Relaxed surfaces of GaRh2O6 (P42/mnm)

Miller indices refer to the conventional cell with roughly a = 4.5 Å, c = 9.1 Å. A slab's termination, or an adsorbate's site, needn't be the most stable one. Unless it was free, the lattice is the bulk crystal's, which may come from another functional.

A (110) slab (8 Ga, 48 O and 16 Rh atoms), relaxed in r2SCAN:
72
Lattice="6.3419 0 0 0 9.1749 0 0 0 26.3263" pbc="T T F"
O 0 1.589 7.124
O 0 7.586 7.124
O 0 4.587 7.19
Ga 0 0 8.296
O 1.967 0 8.341
O 4.375 0 8.341
Rh 0 3.03 8.306
O 1.979 3.083 8.265
O 4.363 3.083 8.265
Rh 0 6.145 8.306
O 1.979 6.092 8.265
O 4.363 6.092 8.265
Rh 3.171 1.554 8.516
Ga 3.171 4.587 8.538
Rh 3.171 7.621 8.516
O 0 1.524 9.605
O 0 4.587 9.571
O 0 7.651 9.605
O 3.171 1.518 10.373
O 3.171 4.587 10.397
O 3.171 7.657 10.373
O 1.237 0 11.546
O 5.105 0 11.546
Rh 0 1.545 11.529
Ga 0 4.587 11.499
Rh 0 7.63 11.529
O 1.234 3.072 11.562
Rh 3.171 3.056 11.614
O 5.108 3.072 11.562
O 1.234 6.103 11.562
Rh 3.171 6.119 11.614
O 5.108 6.103 11.562
Ga 3.171 0 11.693
O 3.171 4.587 12.84
O 3.171 1.529 12.853
O 3.171 7.646 12.853
O 0 1.529 13.474
O 0 4.587 13.487
O 0 7.646 13.474
Ga 0 0 14.633
Rh 0 3.056 14.713
Rh 0 6.119 14.713
O 1.934 0 14.78
O 4.408 0 14.78
Rh 3.171 1.545 14.797
O 1.937 3.072 14.764
O 4.405 3.072 14.764
Ga 3.171 4.587 14.828
O 1.937 6.103 14.764
O 4.405 6.103 14.764
Rh 3.171 7.63 14.797
O 0 4.587 15.929
O 0 1.518 15.953
O 0 7.657 15.953
O 3.171 1.524 16.721
O 3.171 7.651 16.721
O 3.171 4.587 16.756
Rh 0 1.554 17.81
Ga 0 4.587 17.788
Rh 0 7.621 17.81
O 1.204 0 17.985
Ga 3.171 0 18.03
O 5.137 0 17.985
Rh 3.171 3.03 18.02
Rh 3.171 6.145 18.02
O 1.192 3.083 18.062
O 5.15 3.083 18.062
O 1.192 6.092 18.062
O 5.15 6.092 18.062
O 3.171 4.587 19.136
O 3.171 1.589 19.203
O 3.171 7.586 19.203
